Relaxed structures from a DFT study of the reaction Si-O + H2O → Si-OH + H-O of one molecule with one Si-O bond in amorphous SiO2 with one OH group to six Si (modelled as Si36O75H6)

They can include metastable forms, forms that only their symmetry keeps from distorting, and reference structures, such as a clean host or a free molecule. Many lattices were held, and may come from another functional. Learned potentials proposed many of the starting structures, and made any amorphous part.

A cell of the film with the gas or its products, at a minimum along the reaction's path (8 H, 76 O and 36 Si atoms), relaxed in r2SCAN+rVV10:
120
Lattice="11.6697 0.0801 -0.1627 0.0801 11.7104 -0.3259 -0.1618 -0.3244 12.2447" pbc="T T T"
O 9.451 11.575 -0.302
H 10.671 7.08 -0.239
O 0.508 5.1 -0.052
O 1.883 2.822 0.08
O 1.592 8.455 0.096
Si 1.934 4.426 0.295
O 0.045 0.96 0.441
Si 1.611 1.26 0.351
O 7.889 8.973 0.45
O 9.509 2.443 0.53
Si 5.295 2.567 0.507
O 4.765 1.038 0.744
O 6.891 2.573 0.7
Si 10.215 1.007 0.837
H 7.928 9.754 1.023
Si 8.18 7.363 1.251
O 9.719 6.771 1.494
O 4.624 3.534 1.597
O 2.329 0.786 1.731
Si 1.292 8.567 1.689
O 2.282 4.744 1.842
O 6.899 6.486 1.832
O 4.284 10.616 1.84
O 0.289 9.832 1.874
Si 3.895 0.464 2.003
O 0.616 7.161 2.133
O 10.185 0.708 2.421
Si 3.716 4.489 2.539
Si 10.882 6.823 2.629
O 8.222 8.42 2.624
O 2.619 8.755 2.595
O 5.227 8.352 2.651
H 0.233 10.293 2.722
O 4.491 5.859 2.786
Si 5.757 6.85 2.905
Si 4.058 9.413 2.905
O 4.351 1.218 3.335
O 10.988 5.388 3.351
O 10.547 7.957 3.745
O 10.902 2.856 3.769
Si 10.618 1.274 3.872
O 3.441 3.689 3.912
Si 9.125 8.707 3.912
O 9.347 10.287 4.145
Si 10.568 4.289 4.431
O 6.306 6.705 4.414
O 4.154 9.966 4.428
O 0.298 0.39 4.492
Si 3.83 2.231 4.468
O 7.12 11.577 4.616
O 8.993 4.418 4.876
O 9.453 1.073 4.978
Si 8.668 11.456 5.036
H 6.461 0.612 5.154
O 2.551 1.614 5.207
O 8.425 8.133 5.244
O 5.126 2.352 5.411
Si 1.399 0.592 5.673
Si 7.131 7.291 5.661
O 11.427 4.445 5.804
O 2.127 10.873 5.755
Si 3.673 10.372 5.918
Si 8.258 4.579 6.325
O 7.61 6.031 6.536
O 6.226 8.267 6.545
O 7.108 3.488 6.555
O 8.839 11.126 6.615
Si 5.545 3.165 6.736
O 4.449 -0.092 6.86
O 0.688 1.277 6.932
O 4.58 4.465 6.851
O 3.839 9.136 6.955
Si 10.992 4.587 7.36
O 9.384 4.427 7.48
Si 5.056 8.294 7.638
O 11.155 10.348 7.673
O 2.324 5.689 7.807
O 1.128 8.151 7.848
Si 9.858 11.311 7.845
O 11.426 6.013 7.949
O 5.373 2.143 7.97
Si 3.907 5.378 8.014
O 4.599 6.819 8.046
O 10.207 1.169 8.221
Si 4.756 0.687 8.259
Si 0.014 1.733 8.315
O -0.019 3.339 8.418
Si 1.175 6.637 8.449
Si 0.679 9.506 8.627
O 1.943 10.512 8.745
H 8.104 5.693 8.998
O 5.649 8.947 8.985
O 5.822 -0.158 9.127
O 3.413 0.874 9.133
O 4.122 4.514 9.347
O 9.175 10.936 9.25
O 7.258 5.641 9.459
O 0.862 1.211 9.57
Si 2.113 0.213 9.808
Si 5.779 10.301 9.826
O 1.325 6.769 10.063
O 0.227 9.123 10.136
Si 8.409 11.399 10.576
O 7.155 10.357 10.722
O 7.871 1.243 10.804
O 4.495 10.349 10.784
Si 4.363 4.302 10.913
Si 7.216 5.309 11.046
Si 0.504 7.798 11.05
O 4.713 2.737 11.263
O 7.985 3.88 11.292
H -0.048 4.605 11.329
O 10.699 7.349 11.262
O 2.156 0.085 11.415
O 5.63 5.172 11.409
H 4.432 11.081 11.419
O 2.993 4.703 11.66
H 7.592 8.881 11.754
Si 7.989 2.42 11.936
O 7.901 6.449 11.923

A cell of the film with the gas or its products, at a minimum along the reaction's path (8 H, 76 O and 36 Si atoms), relaxed in r2SCAN+rVV10:
120
Lattice="11.6697 0.0801 -0.1627 0.0801 11.7104 -0.3259 -0.1618 -0.3244 12.2447" pbc="T T T"
O 9.532 11.608 -0.407
O 7.929 6.855 -0.176
O 1.964 2.761 -0.089
O 1.586 8.451 0.136
Si 1.926 4.348 0.184
Si 1.633 1.228 0.287
O 0.058 1.032 0.403
Si 5.27 2.528 0.442
O 9.495 2.462 0.569
O 4.724 1.008 0.659
O 6.854 2.63 0.665
Si 10.227 1.02 0.802
Si 8.212 7.014 1.397
H 7.408 10.646 1.385
O 4.551 3.478 1.521
O 7.133 11.539 1.641
O 2.34 0.798 1.685
O 9.618 6.262 1.739
Si 1.248 8.522 1.724
O 2.178 4.638 1.756
O 4.163 10.553 1.802
Si 3.905 0.423 1.947
O 8.401 8.542 1.98
O 0.292 9.807 1.964
O 0.49 7.127 2.097
O 6.95 6.354 2.193
O 10.276 0.708 2.384
Si 3.623 4.415 2.45
O 4.351 5.826 2.616
O 5.207 8.299 2.615
O 2.587 8.633 2.635
H 7.091 11.532 2.612
Si 10.856 6.686 2.717
H 0.372 10.36 2.753
Si 4.014 9.355 2.877
Si 5.593 6.77 2.977
O 4.372 1.167 3.289
Si 8.978 8.762 3.504
O 11.21 5.397 3.605
O 10.342 7.907 3.663
Si 10.695 1.236 3.843
O 11.026 2.815 3.808
O 3.41 3.636 3.844
O 9.215 10.296 3.893
Si 3.857 2.195 4.413
O 4.148 9.918 4.397
O 0.358 0.33 4.483
Si 10.682 4.208 4.539
O 7.91 8.177 4.543
O 5.825 6.615 4.577
O 7.04 -0.055 4.864
O 9.517 1.012 4.936
O 9.085 4.304 4.892
Si 8.672 11.424 4.927
H 6.458 0.64 5.203
O 2.606 1.576 5.203
O 5.17 2.373 5.334
Si 6.966 7.311 5.492
Si 1.439 0.576 5.679
O 2.157 10.859 5.784
Si 3.705 10.346 5.896
O 11.459 4.311 5.96
Si 8.286 4.636 6.273
O 7.782 6.159 6.258
O 8.85 10.982 6.477
O 7.066 3.632 6.551
O 6.34 8.318 6.562
Si 5.528 3.18 6.686
O 4.499 -0.11 6.795
O 4.514 4.436 6.804
O 0.707 1.305 6.908
O 3.901 9.122 6.941
O 9.33 4.521 7.516
Si 10.955 4.53 7.482
Si 5.136 8.306 7.631
O 11.083 10.264 7.691
O 2.354 5.71 7.807
O 1.048 8.09 7.845
Si 9.781 11.229 7.779
O 5.358 2.129 7.902
Si 3.935 5.394 7.975
O 4.692 6.802 7.959
O 10.155 1.078 8.087
O 11.46 5.918 8.094
Si 4.738 0.67 8.213
Si -0.041 1.648 8.29
O 11.51 3.317 8.386
Si 1.196 6.606 8.491
Si 0.616 9.44 8.639
O 1.903 10.415 8.723
O 3.347 0.822 9.032
O 5.705 8.945 8.987
O 5.778 -0.159 9.113
H 8.2 5.57 9.071
O 9.026 10.949 9.164
O 4.187 4.557 9.32
O 0.789 1.076 9.534
O 7.369 5.743 9.534
Si 2.085 0.128 9.758
Si 5.778 10.305 9.841
O 1.435 6.796 10.085
O 0.17 9.065 10.158
Si 8.374 11.431 10.56
O 4.432 10.301 10.715
O 7.907 1.312 10.789
O 7.091 10.469 10.777
Si 4.375 4.309 10.886
H 11.541 4.241 11.111
Si 7.216 5.353 11.092
Si 0.54 7.764 11.069
O 4.716 2.738 11.198
O 10.798 7.17 11.325
O 2.137 0.001 11.366
O 8.031 3.96 11.376
O 5.631 5.182 11.421
H 4.356 11.003 11.379
O 2.992 4.707 11.62
H 10.893 6.332 11.806
Si 7.992 2.452 11.956
O 0.305 4.608 12.014

A cell of the film after the reaction (8 H, 76 O and 36 Si atoms), relaxed in r2SCAN+rVV10:
120
Lattice="11.6697 0.0801 -0.1627 0.0801 11.7104 -0.3259 -0.1618 -0.3244 12.2447" pbc="T T T"
H 11.37 4.38 -0.174
H 7.737 9.272 -0.218
O 9.426 11.531 -0.215
O 0.398 4.967 0.048
O 1.688 8.447 0.031
O 11.663 1.058 0.208
O 1.856 2.797 0.265
Si 1.576 1.216 0.37
Si 1.885 4.403 0.402
O 9.435 2.422 0.478
Si 5.189 2.494 0.494
O 6.791 2.543 0.634
O 8.009 8.824 0.603
Si 8.114 7.209 0.736
O 4.699 0.967 0.797
Si 10.188 1.007 0.841
O 9.521 6.782 1.408
O 4.559 3.46 1.602
O 6.92 6.592 1.65
Si 1.27 8.607 1.596
O 2.242 0.666 1.741
O 0.379 9.961 1.698
O 2.338 4.84 1.897
O 4.221 10.55 1.871
Si 3.809 0.391 2.045
O 0.433 7.276 1.994
H 7.844 9.354 2.174
O 10.241 0.806 2.442
Si 10.692 6.993 2.506
Si 3.762 4.471 2.577
O 5.143 8.268 2.624
O 2.543 8.684 2.596
H 0.257 10.396 2.552
O 4.681 5.745 2.825
Si 5.857 6.851 2.835
Si 3.991 9.33 2.912
O 7.793 9.095 3.119
O 10.855 5.622 3.339
O 4.186 1.144 3.405
O 10.33 8.229 3.48
O 10.947 3.042 3.636
Si 10.713 1.454 3.852
O 3.448 3.675 3.944
Si 9.062 9.008 4.096
O 6.573 6.722 4.274
Si 10.554 4.436 4.366
O 4.104 9.853 4.442
O 0.41 0.595 4.46
Si 3.827 2.226 4.535
O 9.558 10.473 4.54
O 8.985 4.475 4.837
O 7.195 0.094 5.037
O 9.591 1.317 5.014
H 6.592 0.846 5.126
O 2.603 1.723 5.446
O 5.205 2.329 5.369
O 8.544 8.176 5.386
Si 8.722 0.035 5.526
Si 7.211 7.31 5.626
Si 1.421 0.661 5.736
O 11.443 4.57 5.721
O 2.15 10.922 5.751
Si 3.67 10.338 5.92
Si 8.289 4.595 6.307
O 6.16 8.217 6.427
O 7.161 3.483 6.523
O 7.613 6.044 6.548
O 4.596 11.548 6.501
Si 5.615 3.107 6.727
O 8.89 11.576 6.807
O 4.601 4.367 6.868
O 0.574 1.211 6.979
O 3.819 9.113 6.987
Si 11.038 4.669 7.293
O 9.441 4.448 7.428
O 2.341 5.741 7.645
Si 5.051 8.23 7.59
O 11.129 10.389 7.669
O 1.154 8.238 7.778
O 5.508 2.043 7.935
O 11.462 6.101 7.883
Si 3.883 5.324 7.966
O 4.637 6.739 8.005
Si 9.936 11.435 8.018
Si 4.91 0.575 8.227
O 0.072 3.432 8.321
Si 1.23 6.706 8.341
Si 0.143 1.835 8.399
H 7.473 5.867 8.646
Si 0.685 9.568 8.593
O 10.416 1.22 8.655
O 1.894 10.637 8.717
O 6.056 11.393 8.725
O 5.702 8.825 8.942
O 3.631 0.75 9.184
O 6.959 5.24 9.167
O 3.929 4.452 9.319
O 9.238 10.863 9.347
O 1.217 1.504 9.538
Si 2.237 0.279 9.809
Si 5.847 10.18 9.79
O 1.498 6.831 9.942
O 0.273 9.133 10.103
O 7.179 10.189 10.75
O 4.529 10.293 10.702
Si 8.405 11.261 10.651
O 7.778 1.072 10.824
Si 7.056 5.069 10.764
Si 4.19 4.206 10.878
Si 0.633 7.792 10.957
O 7.874 3.705 11.107
O 10.889 7.199 11.191
O 4.513 2.642 11.267
O 5.528 5.005 11.329
O 2.163 0.108 11.414
H 4.493 10.965 11.402
O 7.832 6.272 11.493
H 10.977 6.345 11.646
O 2.858 4.675 11.659
Si 7.895 2.303 11.875

A cell of the film after the gas was taken out (6 H, 75 O and 36 Si atoms), relaxed in r2SCAN+rVV10:
117
Lattice="11.6697 0.0801 -0.1627 0.0801 11.7104 -0.3259 -0.1618 -0.3244 12.2447" pbc="T T T"
O 9.513 11.663 -0.371
O 7.956 6.892 -0.157
O 1.982 2.775 -0.056
Si 1.94 4.364 0.211
O 1.598 8.496 0.159
Si 1.653 1.239 0.301
O 0.08 1.032 0.416
Si 5.309 2.553 0.489
O 9.538 2.515 0.558
O 4.8 1.02 0.743
O 6.903 2.619 0.694
Si 10.249 1.064 0.814
Si 8.233 7.05 1.42
O 4.59 3.499 1.571
O 2.359 0.795 1.695
Si 1.271 8.568 1.749
O 2.197 4.651 1.781
O 9.645 6.304 1.764
O 4.248 10.593 1.854
Si 3.917 0.452 1.999
O 8.405 8.566 2.01
O 0.324 9.861 1.985
O 0.517 7.174 2.135
O 6.967 6.367 2.195
O 10.268 0.771 2.4
Si 3.643 4.445 2.478
O 4.366 5.86 2.625
O 2.62 8.686 2.643
O 5.237 8.318 2.668
Si 10.873 6.743 2.751
H 0.368 10.38 2.8
Si 4.054 9.383 2.918
Si 5.622 6.783 2.996
O 4.342 1.208 3.344
Si 8.974 8.806 3.527
O 11.222 5.459 3.652
O 10.359 7.975 3.68
O 11.019 2.87 3.83
Si 10.684 1.29 3.868
O 3.416 3.688 3.88
O 9.19 10.342 3.916
O 4.159 9.941 4.439
O 0.352 0.39 4.507
Si 3.845 2.247 4.464
Si 10.69 4.262 4.573
O 5.866 6.594 4.589
O 7.934 8.185 4.578
O 7.01 0.004 4.926
O 9.5 1.06 4.948
O 9.094 4.364 4.928
Si 8.64 11.476 4.941
H 6.475 0.774 5.158
O 2.59 1.645 5.258
O 5.169 2.428 5.368
Si 6.978 7.325 5.516
Si 1.431 0.621 5.709
O 2.159 10.901 5.79
Si 3.706 10.388 5.926
O 11.469 4.34 5.996
Si 8.297 4.673 6.316
O 7.784 6.193 6.325
O 8.857 11.021 6.49
O 7.084 3.657 6.581
O 6.31 8.335 6.556
Si 5.54 3.229 6.72
O 4.487 -0.06 6.823
O 4.547 4.501 6.841
O 0.695 1.32 6.951
O 3.898 9.174 6.985
Si 10.967 4.557 7.519
O 9.344 4.549 7.555
Si 5.138 8.35 7.657
O 11.083 10.296 7.714
O 2.366 5.737 7.841
Si 9.776 11.257 7.796
O 5.35 2.181 7.934
O 1.05 8.117 7.867
Si 3.949 5.437 8.02
O 4.683 6.858 8.029
O 10.145 1.11 8.13
O 11.474 5.943 8.134
Si 4.73 0.721 8.236
Si -0.05 1.673 8.331
O 11.518 3.343 8.425
Si 1.208 6.637 8.52
Si 0.617 9.47 8.657
O 1.904 10.448 8.734
O 3.335 0.873 9.049
O 5.755 9.002 8.986
O 5.764 -0.1 9.149
H 8.195 5.662 9.096
O 9.027 10.965 9.186
O 4.202 4.581 9.355
O 0.777 1.097 9.577
O 7.353 5.785 9.556
Si 2.084 0.158 9.772
Si 5.784 10.351 9.859
O 1.455 6.836 10.113
O 0.178 9.099 10.18
Si 8.379 11.475 10.574
O 4.43 10.295 10.722
O 7.937 1.361 10.786
O 7.08 10.542 10.81
Si 4.393 4.332 10.921
Si 7.222 5.399 11.117
Si 0.553 7.801 11.093
O 4.747 2.762 11.248
H -0.113 4.192 11.294
O 10.815 7.2 11.348
O 2.167 0.024 11.38
O 8.032 4.002 11.395
H 4.316 10.981 11.395
O 5.64 5.217 11.458
O 3.007 4.721 11.651
H 10.906 6.368 11.841
Si 8.023 2.493 11.959
O 0.321 4.625 12.041

A cell of the film with the gas or its products, at a minimum along the reaction's path (8 H, 76 O and 36 Si atoms), relaxed in r2SCAN+rVV10:
120
Lattice="11.7475 0.0264 -0.0917 0.0264 11.8436 -0.0586 -0.0916 -0.0584 12.0127" pbc="T T T"
Si 2.808 6.46 0.084
Si 5.625 10.44 0.053
O 9.7 5.801 0.269
Si 10.089 7.356 0.283
O 9.169 10.741 0.256
O 1.971 7.802 0.448
O 0.531 9.986 0.43
Si 9.535 0.43 0.601
O 2.084 5.135 0.619
Si 10.129 4.303 0.712
O 4.292 6.696 0.698
O 11.149 0.478 0.823
O 6.031 11.741 0.917
O 4.947 9.299 0.965
Si 2.706 1.556 1.148
O 1.968 0.145 1.403
Si 0.557 11.267 1.403
O 8.934 3.616 1.557
O 11.488 4.382 1.567
O 1.803 2.761 1.703
O 10.615 7.81 1.738
Si 4.81 7.865 1.695
Si 1.342 4.299 1.774
O 4.119 1.534 1.923
O 8.886 0.99 1.966
O 6.646 2.264 2
Si 5.632 1.017 2.088
O 6.252 7.473 2.32
Si 8.224 2.415 2.404
O 7.549 9.769 2.846
O 3.686 8.015 2.859
O 0.32 10.784 2.921
H 6.993 10.539 3.038
O 1.766 4.989 3.166
Si 10.262 7.608 3.301
Si 7.244 8.264 3.342
O 5.774 0.224 3.52
O 8.658 7.511 3.463
O 10.894 6.222 3.808
O 8.358 2.58 3.979
O 10.916 8.829 4.123
Si 3.375 8.786 4.234
Si 0.373 9.878 4.251
O 4.269 10.124 4.284
O 1.804 9.088 4.384
O 2.343 2.918 4.649
Si 1.973 4.497 4.683
Si 4.888 11.545 4.699
O 7.012 4.467 4.849
O 6.537 8.241 4.795
O 5.06 2.658 4.91
H 5.562 3.501 4.883
O 3.603 0.634 5.138
O 9.805 4.196 5.087
Si 10.859 5.383 5.189
Si 3.596 2.236 5.408
Si 8.313 3.565 5.35
O 3.233 5.217 5.383
H 6.77 5.206 5.433
H 3.342 6.184 5.447
O 3.977 7.833 5.444
O 0.594 4.717 5.518
O 0.13 10.83 5.525
H 7.421 1.233 5.587
O 5.933 11.393 5.943
Si 5.534 7.879 5.986
O 7.86 1.905 6.139
O 10.519 6.446 6.355
O 5.98 6.445 6.599
H 0.274 3.447 6.91
H 7.456 1.971 7.019
O 3.304 2.501 6.986
O 8.249 4.028 6.998
O 5.637 9.018 7.111
Si 0.07 10.805 7.139
Si 6.221 10.511 7.287
O 11.423 3.046 7.449
O 7.808 10.445 7.514
O 1.189 9.749 7.609
O 10.376 10.352 7.583
O 0.372 0.433 7.747
O 5.213 4.166 7.656
O 8.995 8.063 7.766
Si 10.126 6.873 7.853
Si 5.776 5.645 8.014
Si 3.768 3.576 8.081
O 2.309 7.427 8.198
Si 9.06 9.643 8.165
O 2.725 4.815 8.259
Si 0.071 1.812 8.526
Si 8.411 4.532 8.502
O 5.501 11.219 8.547
O 11.405 7.47 8.625
O 9.641 5.567 8.684
Si 2.015 8.935 8.705
O 3.479 9.609 8.842
O 7.113 5.454 8.865
O 4.683 6.467 8.861
Si 3.075 6.237 8.952
O 3.082 0.323 9.306
O 10.538 1.612 9.392
Si 4.145 10.952 9.403
O 1.319 2.2 9.482
O 3.881 2.821 9.506
O 8.501 3.274 9.535
H 11.325 7.434 9.599
O 9.003 9.799 9.776
Si 2.771 1.746 9.998
O 1.346 9.024 10.174
Si 9.571 2.407 10.398
O 2.711 6.242 10.506
O 4.447 10.832 10.974
O 11.239 7.684 11.298
Si 8.402 9.621 11.264
O 6.806 9.813 11.257
O 8.914 1.276 11.363
O 10.373 3.418 11.373
O 2.864 1.685 11.589
Si 0.809 8.612 11.626
O 8.709 8.131 11.813

A cell of the film with the gas or its products, at a minimum along the reaction's path (8 H, 76 O and 36 Si atoms), relaxed in r2SCAN+rVV10:
120
Lattice="11.7475 0.0264 -0.0917 0.0264 11.8436 -0.0586 -0.0916 -0.0584 12.0127" pbc="T T T"
Si 2.794 6.475 0.085
Si 5.602 10.459 0.116
O 9.129 10.762 0.297
Si 10.006 7.435 0.381
O 1.969 7.835 0.404
O 0.499 9.995 0.447
O 9.611 5.888 0.524
O 1.999 5.175 0.586
Si 9.502 0.445 0.67
O 4.261 6.683 0.748
Si 10.016 4.349 0.813
O 11.118 0.495 0.854
O 4.945 9.289 1.006
O 6.021 11.747 0.998
Si 2.726 1.567 1.124
O 1.958 0.164 1.321
Si 0.549 11.291 1.403
O 1.8 2.771 1.638
O 11.442 4.319 1.553
O 8.893 3.631 1.744
Si 1.3 4.293 1.731
Si 4.777 7.86 1.737
O 10.488 8.053 1.786
O 4.095 1.529 1.977
O 8.894 0.993 2.074
Si 5.597 0.996 2.187
O 6.628 2.24 2.156
O 6.21 7.463 2.389
Si 8.201 2.388 2.538
O 3.619 8.023 2.864
O 7.498 9.777 2.854
O 0.36 10.866 2.947
O 1.729 4.974 3.125
H 6.965 10.551 3.093
Si 10.206 7.788 3.349
Si 7.194 8.287 3.394
O 5.724 0.183 3.599
O 8.619 7.549 3.57
O 10.994 6.445 3.777
O 8.337 2.568 4.155
Si 3.285 8.781 4.241
O 10.796 9.033 4.176
Si 0.346 9.974 4.292
O 4.177 10.114 4.317
O 1.711 9.068 4.379
O 2.24 2.879 4.608
Si 1.909 4.466 4.637
O 6.981 4.694 4.681
O 6.456 8.317 4.832
Si 4.84 11.505 4.779
O 4.938 2.692 4.904
H 5.308 3.588 4.912
O 9.673 4.592 5.04
Si 10.908 5.601 5.149
O 3.556 0.614 5.176
Si 8.265 3.833 5.184
H 6.675 5.437 5.235
O 3.17 5.176 5.347
Si 3.485 2.211 5.404
H 3.275 6.143 5.415
O 3.884 7.806 5.435
O 0.523 4.718 5.453
O 0.19 10.915 5.585
H 8.951 0.719 5.838
Si 5.432 7.885 5.985
O 5.843 11.296 6.03
O 10.703 6.661 6.344
H 10.064 1.642 6.387
O 9.643 0.777 6.511
O 5.913 6.421 6.498
O 8.111 3.488 6.773
O 3.122 2.49 6.967
H 0.28 3.351 7.034
O 5.508 8.948 7.176
Si 0.033 10.738 7.189
Si 6.193 10.41 7.345
O 11.403 2.812 7.419
O 5.073 4.132 7.451
O 7.779 10.206 7.49
O 1.19 9.666 7.573
O 10.393 10.102 7.577
Si 5.721 5.548 7.868
Si 10.154 6.703 7.865
O 0.35 0.261 8.018
Si 3.673 3.567 8.02
O 9.023 7.883 7.987
Si 8.34 4.202 8.225
O 9.59 5.218 8.199
O 2.333 7.424 8.227
Si 9.05 9.506 8.209
O 2.654 4.815 8.257
O 7.109 5.208 8.575
Si 0.085 1.712 8.651
Si 1.991 8.92 8.73
O 5.55 11.101 8.656
O 4.708 6.366 8.812
O 11.406 7.003 8.821
Si 3.087 6.213 8.953
O 3.429 9.608 8.971
O 3.161 0.348 9.303
O 8.458 3.082 9.386
O 1.374 2.207 9.495
O 3.911 2.855 9.452
Si 4.16 10.937 9.477
O 10.624 1.633 9.616
H 11.244 7.146 9.772
O 8.975 9.83 9.8
Si 2.841 1.766 9.994
O 1.195 8.994 10.14
Si 9.491 2.406 10.441
O 2.784 6.234 10.516
O 4.406 10.87 11.063
Si 8.361 9.66 11.281
O 6.769 9.863 11.282
O 10.086 3.576 11.388
O 11.18 7.665 11.397
O 8.852 1.312 11.462
O 2.975 1.726 11.585
Si 0.749 8.617 11.631
O 8.637 8.155 11.811

A cell of the film with the gas or its products, at a minimum along the reaction's path (8 H, 76 O and 36 Si atoms), relaxed in r2SCAN+rVV10:
120
Lattice="11.7475 0.0264 -0.0917 0.0264 11.8436 -0.0586 -0.0916 -0.0584 12.0127" pbc="T T T"
O 9.801 5.691 0.058
Si 2.734 6.426 0.063
Si 5.556 10.36 0.06
O 9.281 10.611 0.097
Si 10.112 7.258 0.229
Si 9.588 0.309 0.438
O 1.931 7.782 0.438
O 0.549 9.975 0.449
Si 10.202 4.215 0.579
O 1.957 5.109 0.554
O 4.198 6.625 0.737
O 11.148 0.424 0.871
O 5.905 11.693 0.898
O 4.842 9.235 0.963
Si 2.657 1.524 1.182
O 8.885 3.507 1.21
O 1.948 0.118 1.528
Si 0.551 11.215 1.464
O 11.421 4.334 1.622
O 8.732 0.856 1.679
O 1.752 2.745 1.689
O 10.65 7.568 1.719
Si 4.724 7.81 1.718
Si 1.287 4.279 1.759
O 6.578 2.241 1.871
O 4.07 1.556 1.952
Si 5.567 0.991 2.055
Si 8.185 2.324 2.07
O 6.177 7.426 2.322
O 7.454 9.737 2.796
O 3.635 7.989 2.913
H 6.932 10.514 3.047
O 0.282 10.673 2.953
O 1.764 5.005 3.115
Si 10.225 7.456 3.276
Si 7.195 8.227 3.308
O 8.619 7.493 3.356
O 5.756 0.235 3.495
O 8.543 2.515 3.604
O 10.699 6.046 3.876
O 10.95 8.642 4.09
Si 3.377 8.784 4.289
Si 0.335 9.763 4.28
O 4.234 10.148 4.28
O 1.802 9.062 4.486
O 2.393 2.975 4.641
Si 2.032 4.556 4.637
Si 4.878 11.567 4.687
O 6.561 8.185 4.794
O 5.109 2.715 4.92
O 7.305 4.375 4.881
Si 8.515 3.276 5.006
H 5.598 3.555 4.959
O 3.624 0.694 5.131
O 9.955 3.944 5.258
O 3.323 5.266 5.286
Si 10.871 5.259 5.276
Si 3.64 2.292 5.414
H 3.424 6.229 5.408
O 11.714 10.737 5.433
O 0.691 4.829 5.506
O 4.023 7.85 5.494
H 7.21 5.014 5.604
H 7.757 1.312 5.823
O 5.914 11.396 5.922
Si 5.592 7.858 6.025
O 8.269 2.079 6.111
O 10.452 6.248 6.47
O 6.041 6.441 6.69
O 3.346 2.562 6.991
H 0.732 3.617 7.016
O 5.715 9.024 7.118
Si -0.01 10.859 7.131
Si 6.234 10.544 7.266
H 8.032 3.165 7.353
O 8.117 4.136 7.474
O 8.963 8.112 7.547
O 7.824 10.53 7.468
O 0.245 0.554 7.563
O 0.022 3.251 7.555
O 1.169 9.894 7.642
O 10.36 10.413 7.718
O 5.2 4.227 7.861
Si 10.049 6.922 7.865
Si 3.727 3.62 8.137
Si 5.729 5.737 8.138
Si 9.011 9.644 8.113
O 2.674 4.866 8.207
O 2.166 7.469 8.178
Si 0.039 1.907 8.421
O 5.508 11.216 8.54
O 11.309 7.621 8.58
Si 1.973 8.995 8.683
O 4.559 6.61 8.81
O 3.469 9.601 8.763
O 9.507 5.813 8.925
Si 2.973 6.294 8.914
O 10.33 1.913 9.032
Si 8.286 4.757 8.951
O 6.955 5.666 9.182
O 3.097 0.311 9.285
Si 4.144 10.924 9.365
O 1.152 1.979 9.599
O 3.675 2.858 9.558
H 11.27 7.562 9.556
O 8.843 9.58 9.716
Si 2.669 1.676 10.028
O 8.45 3.531 10.002
O 1.353 9.072 10.177
Si 9.623 2.454 10.361
O 2.646 6.242 10.48
O 4.425 10.726 10.93
O 9.094 1.148 11.159
Si 8.363 9.475 11.245
O 10.636 3.262 11.343
O 11.218 7.724 11.255
O 6.784 9.723 11.357
O 2.808 1.563 11.615
Si 0.801 8.622 11.612
O 8.686 8.009 11.852

A cell of the film after the reaction (8 H, 76 O and 36 Si atoms), relaxed in r2SCAN+rVV10:
120
Lattice="11.7475 0.0264 -0.0917 0.0264 11.8436 -0.0586 -0.0916 -0.0584 12.0127" pbc="T T T"
O 9.806 5.688 0.058
Si 2.736 6.417 0.07
Si 5.56 10.349 0.05
O 9.262 10.611 0.123
Si 10.116 7.255 0.225
O 1.936 7.777 0.441
O 0.543 9.965 0.449
Si 9.582 0.308 0.452
Si 10.202 4.211 0.583
O 1.953 5.104 0.563
O 4.2 6.611 0.746
O 11.148 0.419 0.864
O 5.91 11.677 0.895
O 4.85 9.219 0.95
Si 2.656 1.524 1.176
O 8.881 3.511 1.211
O 1.95 0.113 1.506
Si 0.553 11.213 1.456
O 11.417 4.327 1.63
O 8.747 0.864 1.705
O 1.752 2.74 1.7
O 10.653 7.572 1.714
Si 4.73 7.802 1.717
O 6.574 2.232 1.846
Si 1.284 4.274 1.769
O 4.07 1.546 1.942
Si 5.568 0.982 2.044
Si 8.177 2.33 2.071
O 6.182 7.42 2.325
O 7.46 9.732 2.789
O 3.643 7.991 2.911
O 0.294 10.681 2.95
H 6.935 10.51 3.027
O 1.757 5.002 3.125
Si 10.232 7.467 3.272
Si 7.201 8.225 3.308
O 8.625 7.493 3.355
O 5.761 0.234 3.488
O 8.502 2.539 3.608
O 10.717 6.062 3.876
O 10.952 8.657 4.083
Si 3.384 8.784 4.288
Si 0.345 9.77 4.276
O 4.242 10.147 4.284
O 1.808 9.06 4.48
O 2.386 2.972 4.65
Si 2.023 4.553 4.647
Si 4.887 11.568 4.684
O 6.568 8.186 4.795
O 5.106 2.726 4.898
O 7.275 4.402 4.89
Si 8.486 3.304 5.008
H 5.597 3.564 4.952
O 3.632 0.696 5.123
O 9.929 3.969 5.245
O 3.309 5.267 5.3
Si 10.862 5.271 5.274
Si 3.645 2.294 5.408
H 3.416 6.229 5.415
O 0.676 4.816 5.513
O 4.029 7.848 5.492
O -0.014 10.719 5.522
H 7.183 5.046 5.609
H 7.729 1.338 5.826
O 5.924 11.404 5.919
Si 5.597 7.862 6.025
O 8.242 2.105 6.113
O 10.448 6.262 6.469
O 6.049 6.45 6.699
O 3.365 2.558 6.988
H 0.676 3.593 6.976
O 5.714 9.033 7.114
Si -0.002 10.851 7.13
H 8.023 3.179 7.345
Si 6.232 10.552 7.267
O -0.019 3.228 7.536
O 8.123 4.149 7.474
O 7.819 10.537 7.489
O 0.261 0.54 7.581
O 8.952 8.114 7.563
O 1.167 9.873 7.64
O 10.357 10.409 7.697
O 5.214 4.229 7.857
Si 10.046 6.928 7.869
Si 3.745 3.613 8.136
Si 5.739 5.739 8.145
Si 9.013 9.649 8.119
O 2.685 4.852 8.218
O 2.169 7.453 8.187
Si 0.039 1.899 8.422
O 5.493 11.225 8.533
O 11.307 7.631 8.579
Si 1.973 8.981 8.684
O 4.565 6.605 8.818
O 3.468 9.594 8.76
O 9.516 5.815 8.931
Si 2.98 6.282 8.923
Si 8.294 4.759 8.955
O 10.341 1.881 9.056
O 6.963 5.667 9.191
O 3.076 0.301 9.294
Si 4.135 10.921 9.363
O 1.168 2.015 9.579
O 3.706 2.841 9.552
H 11.273 7.565 9.554
O 8.87 9.596 9.725
Si 2.675 1.682 10.022
O 8.46 3.527 9.997
O 1.358 9.064 10.18
Si 9.625 2.444 10.37
O 2.651 6.229 10.488
O 4.424 10.722 10.927
O 9.079 1.149 11.176
Si 8.368 9.477 11.247
O 11.225 7.714 11.252
O 6.785 9.716 11.339
O 10.637 3.253 11.352
O 2.803 1.582 11.61
Si 0.805 8.615 11.613
O 8.691 8.007 11.845
